Relaxed surfaces of Ti3Al (P63/mmc)

Miller indices refer to the conventional cell with roughly a = 5.7 Å, c = 4.6 Å. A slab's termination, or an adsorbate's site, needn't be the most stable one. Unless it was free, the lattice is the bulk crystal's, which may come from another functional.

A (30-31) slab (14 Al and 42 Ti atoms), relaxed in r2SCAN:
56
Lattice="5.747 0 0 2.8735 14.7573 0 0 0 24.9177" pbc="T T F"
Al 5.747 2.157 7.448
Ti 2.874 2.101 7.503
Ti 4.299 14.534 7.479
Ti 7.195 14.534 7.479
Al 2.874 9.377 8.142
Ti 5.747 9.268 8.213
Ti 4.357 11.719 8.256
Ti 7.137 11.719 8.256
Al 5.747 6.491 8.912
Ti 2.874 6.596 8.862
Ti 1.426 4.032 8.985
Ti 4.321 4.032 8.985
Al 2.874 13.631 9.723
Ti 1.393 1.304 9.813
Ti 4.354 1.304 9.813
Ti 5.747 13.653 9.78
Ti 4.343 8.43 10.403
Ti 7.151 8.43 10.403
Ti 2.874 10.921 10.477
Al 5.747 10.887 10.505
Ti 2.874 3.163 11.344
Al 5.747 3.227 11.303
Ti 1.431 5.648 11.257
Ti 4.316 5.648 11.257
Al 2.874 0.471 12.147
Ti 5.747 0.49 12.099
Ti 4.337 12.78 12.06
Ti 7.157 12.78 12.06
Ti 2.874 7.553 12.819
Al 5.747 7.572 12.771
Ti 4.337 10.02 12.858
Ti 7.157 10.02 12.858
Al 2.874 4.816 13.614
Ti 5.747 4.88 13.574
Ti 1.442 2.395 13.661
Ti 4.305 2.395 13.661
Ti 2.874 11.879 14.441
Al 5.747 11.914 14.413
Ti 4.343 14.37 14.515
Ti 7.151 14.37 14.515
Ti 1.48 6.739 15.105
Ti 4.267 6.739 15.105
Ti 5.747 9.147 15.137
Al 2.874 9.17 15.195
Ti 1.447 4.011 15.933
Ti 4.3 4.011 15.933
Al 2.874 1.552 16.006
Ti 5.747 1.447 16.056
Ti 4.357 11.081 16.662
Ti 7.137 11.081 16.662
Ti 5.747 13.533 16.704
Al 2.874 13.423 16.775
Ti 5.747 5.942 17.415
Ti 4.299 8.267 17.439
Ti 7.195 8.267 17.439
Al 2.874 5.886 17.469

A (10-13) slab (14 Al and 42 Ti atoms), relaxed in r2SCAN:
56
Lattice="5.747 0 0 2.8735 15.6329 0 0 0 24.7747" pbc="T T F"
Al 5.747 14.405 7.449
Ti 2.874 14.361 7.512
Ti 1.389 4.905 7.997
Ti 4.358 4.905 7.997
Ti 4.251 12.12 8.19
Ti 7.243 12.12 8.19
Al 2.874 2.607 8.487
Ti 5.747 2.741 8.548
Al 2.874 9.627 8.752
Ti 5.747 9.584 8.868
Ti 1.422 0.206 9.347
Ti 4.325 0.206 9.347
Ti 1.389 7.279 9.588
Ti 4.358 7.279 9.588
Al 2.874 13.507 10.117
Ti 5.747 13.51 10.069
Ti 2.874 4.879 10.287
Al 5.747 4.888 10.315
Ti 4.285 11.068 10.758
Ti 7.209 11.068 10.758
Ti 1.454 2.521 10.961
Ti 4.293 2.521 10.961
Ti 2.874 8.735 11.451
Al 5.747 8.746 11.536
Ti 5.747 0.126 11.818
Al 2.874 0.15 11.793
Ti 1.4 6.346 12.242
Ti 4.347 6.346 12.242
Ti 4.274 13.403 12.533
Ti 7.22 13.403 12.533
Al 2.874 3.965 12.982
Ti 5.747 3.989 12.956
Al 2.874 11.003 13.239
Ti 5.747 11.014 13.324
Ti 1.454 1.595 13.814
Ti 4.293 1.595 13.814
Ti 4.336 8.681 14.017
Ti 7.158 8.681 14.017
Al 2.874 14.86 14.459
Ti 5.747 14.869 14.488
Ti 2.874 6.238 14.706
Al 5.747 6.241 14.658
Ti 4.263 12.469 15.186
Ti 7.231 12.469 15.186
Ti 1.422 3.909 15.428
Ti 4.325 3.909 15.428
Ti 2.874 10.164 15.907
Al 5.747 10.121 16.023
Ti 5.747 1.374 16.227
Al 2.874 1.509 16.288
Ti 4.37 7.628 16.584
Ti 7.124 7.628 16.584
Ti 4.263 14.844 16.777
Ti 7.231 14.844 16.777
Al 2.874 5.343 17.325
Ti 5.747 5.387 17.262

A (30-32) slab (16 Al and 48 Ti atoms), relaxed in r2SCAN with the first 24 atoms held:
64
Lattice="5.747 0 0 0 17.0907 0 0 0 24.857" pbc="T T F"
Al 0 4.655 10.736
Ti 2.874 4.675 10.707
Al 2.874 7.504 10.736
Ti 0 7.483 10.764
Ti 1.467 9.859 11.424
Ti 4.28 9.859 11.424
Ti 1.467 12.728 11.396
Ti 4.28 12.728 11.396
Al 0 0.84 12.084
Ti 2.874 0.82 12.113
Ti 0 15.103 12.056
Al 2.874 15.083 12.084
Ti 1.406 6.064 12.744
Ti 4.341 6.064 12.744
Ti 1.406 3.196 12.773
Ti 4.341 3.196 12.773
Al 0 8.419 13.433
Ti 2.874 8.44 13.404
Al 2.874 11.268 13.433
Ti 0 11.248 13.461
Ti 1.467 13.623 14.121
Ti 4.28 13.623 14.121
Ti 1.467 16.492 14.093
Ti 4.28 16.492 14.093
Ti 1.421 15.544 7.438
Ti 4.326 15.544 7.438
Ti 1.39 12.65 7.563
Ti 4.357 12.65 7.563
Al 0 0.82 8.024
Ti 2.874 0.837 8.051
Ti 0 3.689 8.099
Al 2.874 3.794 8.067
Ti 1.443 9.01 8.74
Ti 4.304 9.01 8.74
Ti 1.391 6.052 8.774
Ti 4.357 6.052 8.774
Al 2.874 11.304 9.422
Ti 2.874 14.121 9.389
Al 0 14.159 9.394
Ti 0 11.335 9.453
Ti 1.397 2.302 10.007
Ti 4.35 2.302 10.007
Ti 1.403 16.509 10.078
Ti 4.344 16.509 10.078
Ti 0 1.748 14.759
Al 2.874 1.743 14.814
Al 0 4.61 14.779
Ti 2.874 4.552 14.79
Ti 1.474 9.851 15.414
Ti 4.273 9.851 15.414
Ti 1.426 6.975 15.502
Ti 4.321 6.975 15.502
Al 0 12.124 16.078
Ti 2.874 12.195 16.088
Ti 0 15.014 16.075
Al 2.874 15.044 16.128
Ti 1.444 0.28 16.722
Ti 4.303 0.28 16.722
Ti 1.388 3.23 16.738
Ti 4.36 3.23 16.738
Al 0 8.413 17.34
Al 2.874 5.464 17.442
Ti 0 5.583 17.413
Ti 2.874 8.316 17.397

A (30-32) slab (16 Al and 48 Ti atoms), relaxed in r2SCAN:
64
Lattice="5.747 0 0 0 17.0907 0 0 0 25.4887" pbc="T T F"
Al 2.874 0.015 7.452
Ti 0 17.051 7.555
Ti 1.381 2.258 8.141
Ti 4.366 2.258 8.141
Ti 1.442 5.193 8.115
Ti 4.305 5.193 8.115
Ti 0 7.545 8.732
Al 2.874 7.52 8.689
Ti 2.874 10.377 8.73
Al 0 10.474 8.707
Ti 1.479 12.725 9.381
Ti 4.268 12.725 9.381
Ti 1.394 15.71 9.42
Ti 4.354 15.71 9.42
Al 2.874 3.738 10.047
Al 0 0.915 10.129
Ti 2.874 0.883 10.07
Ti 0 3.746 10.106
Ti 1.471 6.078 10.732
Ti 4.276 6.078 10.732
Ti 1.475 8.989 10.654
Ti 4.272 8.989 10.654
Ti 0 11.376 11.34
Al 2.874 11.33 11.356
Al 0 14.173 11.352
Ti 2.874 14.177 11.385
Ti 1.412 2.325 12.103
Ti 4.335 2.325 12.103
Ti 1.401 16.51 12.131
Ti 4.347 16.51 12.131
Ti 2.874 4.684 12.749
Ti 0 7.475 12.74
Al 2.874 7.502 12.711
Al 0 4.656 12.777
Ti 1.462 9.834 13.386
Ti 4.285 9.834 13.386
Ti 1.473 12.739 13.357
Ti 4.274 12.739 13.357
Al 0 0.829 14.133
Ti 2.874 0.783 14.148
Ti 0 15.072 14.103
Al 2.874 15.076 14.136
Ti 1.398 3.17 14.835
Ti 4.349 3.17 14.835
Ti 1.402 6.081 14.757
Ti 4.345 6.081 14.757
Al 0 8.421 15.442
Ti 2.874 8.413 15.383
Al 2.874 11.244 15.36
Ti 0 11.275 15.418
Ti 1.48 13.539 16.069
Ti 4.267 13.539 16.069
Ti 1.395 16.525 16.108
Ti 4.352 16.525 16.108
Al 2.874 1.685 16.782
Ti 0 1.782 16.758
Al 0 4.639 16.8
Ti 2.874 4.614 16.756
Ti 1.493 9.901 17.347
Ti 4.254 9.901 17.347
Ti 1.431 6.965 17.373
Ti 4.316 6.965 17.373
Ti 2.874 12.198 17.934
Al 0 12.143 18.036

A (21-30) slab (12 Al and 36 Ti atoms), relaxed in r2SCAN:
48
Lattice="4.6309 0 0 0 15.2053 0 0 0 25.3599" pbc="T T F"
Ti 3.473 6.561 7.455
Al 3.473 14.085 7.451
Ti 1.158 4.749 7.78
Ti 1.158 12.335 7.788
Ti 3.473 1.662 8.228
Ti 3.473 9.324 8.327
Al 1.158 7.64 8.468
Ti 1.158 15.132 8.628
Al 3.473 4.329 9.171
Ti 3.473 11.96 9.336
Ti 1.158 2.77 9.575
Ti 1.158 10.376 9.647
Ti 3.473 7.127 10.032
Ti 3.473 14.659 10.23
Ti 1.158 5.421 10.389
Al 1.158 13.045 10.505
Ti 3.473 2.181 11.113
Al 3.473 9.779 11.129
Ti 1.158 8.18 11.377
Ti 1.158 0.51 11.478
Ti 3.473 4.864 12.014
Ti 3.473 12.497 12.061
Al 1.158 3.26 12.337
Ti 1.158 10.852 12.389
Ti 3.473 7.612 12.971
Al 3.473 15.204 13.023
Ti 1.158 5.966 13.299
Ti 1.158 13.6 13.346
Ti 3.473 2.748 13.882
Ti 3.473 10.284 13.983
Ti 1.158 1.077 14.247
Al 1.158 8.685 14.231
Al 3.473 5.418 14.855
Ti 3.473 13.042 14.971
Ti 1.158 3.804 15.13
Ti 1.158 11.336 15.328
Ti 3.473 8.087 15.713
Ti 3.473 0.488 15.785
Ti 1.158 6.504 16.024
Al 1.158 14.135 16.189
Ti 3.473 3.331 16.731
Al 3.473 10.823 16.892
Ti 1.158 9.14 17.033
Ti 1.158 1.597 17.132
Ti 3.473 6.128 17.572
Ti 3.473 13.714 17.58
Al 1.158 4.378 17.909
Ti 1.158 11.903 17.904

A (10-11) slab (6 Al and 18 Ti atoms), relaxed in r2SCAN with the first 8 atoms held:
24
Lattice="5.747 0 0 2.8735 6.7983 0 0 0 23.7528" pbc="T T F"
Ti 4.28 4.9 10.74
Ti 7.214 4.9 10.74
Ti 1.406 0.919 11.282
Ti 4.341 0.919 11.282
Ti 2.874 3.117 12.4
Al 5.747 3.091 12.424
Al 2.874 5.883 12.989
Ti 5.747 5.857 13.012
Ti 1.487 1.649 7.496
Ti 4.26 1.649 7.496
Ti 4.287 4.54 7.911
Ti 7.208 4.54 7.911
Al 2.874 6.71 9.036
Ti 5.747 6.744 9.079
Al 2.874 2.749 9.585
Ti 5.747 2.703 9.569
Ti 1.416 1.261 14.183
Ti 4.331 1.261 14.183
Ti 4.278 4.095 14.658
Ti 7.216 4.095 14.658
Al 5.747 6.194 15.774
Ti 2.874 6.274 15.808
Ti 2.874 2.165 16.298
Al 5.747 2.293 16.269

A (10-12) slab (10 Al and 30 Ti atoms), relaxed in r2SCAN:
40
Lattice="5.747 0 0 0 10.9787 0 0 0 24.4824" pbc="T T F"
Ti 1.48 0.637 7.535
Ti 4.267 0.637 7.535
Al 0 5.439 7.77
Ti 2.874 5.436 7.79
Al 0 9.422 8.318
Ti 2.874 9.567 8.374
Ti 1.493 3.239 8.751
Ti 4.254 3.239 8.751
Ti 1.449 7.145 9.447
Ti 4.298 7.145 9.447
Ti 0 0.941 9.802
Al 2.874 0.959 9.831
Ti 0 4.914 10.466
Al 2.874 4.926 10.494
Ti 1.415 9.667 10.78
Ti 4.332 9.667 10.78
Ti 1.475 2.648 11.567
Ti 4.272 2.648 11.567
Al 0 7.414 11.881
Ti 2.874 7.396 11.91
Al 0 0.4 12.602
Ti 2.874 0.417 12.572
Ti 1.475 5.166 12.915
Ti 4.272 5.166 12.915
Ti 1.415 9.125 13.702
Ti 4.332 9.125 13.702
Ti 0 2.9 14.017
Al 2.874 2.888 13.988
Ti 0 6.872 14.68
Al 2.874 6.854 14.651
Ti 1.449 0.668 15.035
Ti 4.298 0.668 15.035
Ti 1.493 4.574 15.731
Ti 4.254 4.574 15.731
Ti 2.874 9.225 16.109
Al 0 9.37 16.165
Al 0 2.374 16.712
Ti 2.874 2.378 16.692
Ti 1.48 7.176 16.948
Ti 4.267 7.176 16.948
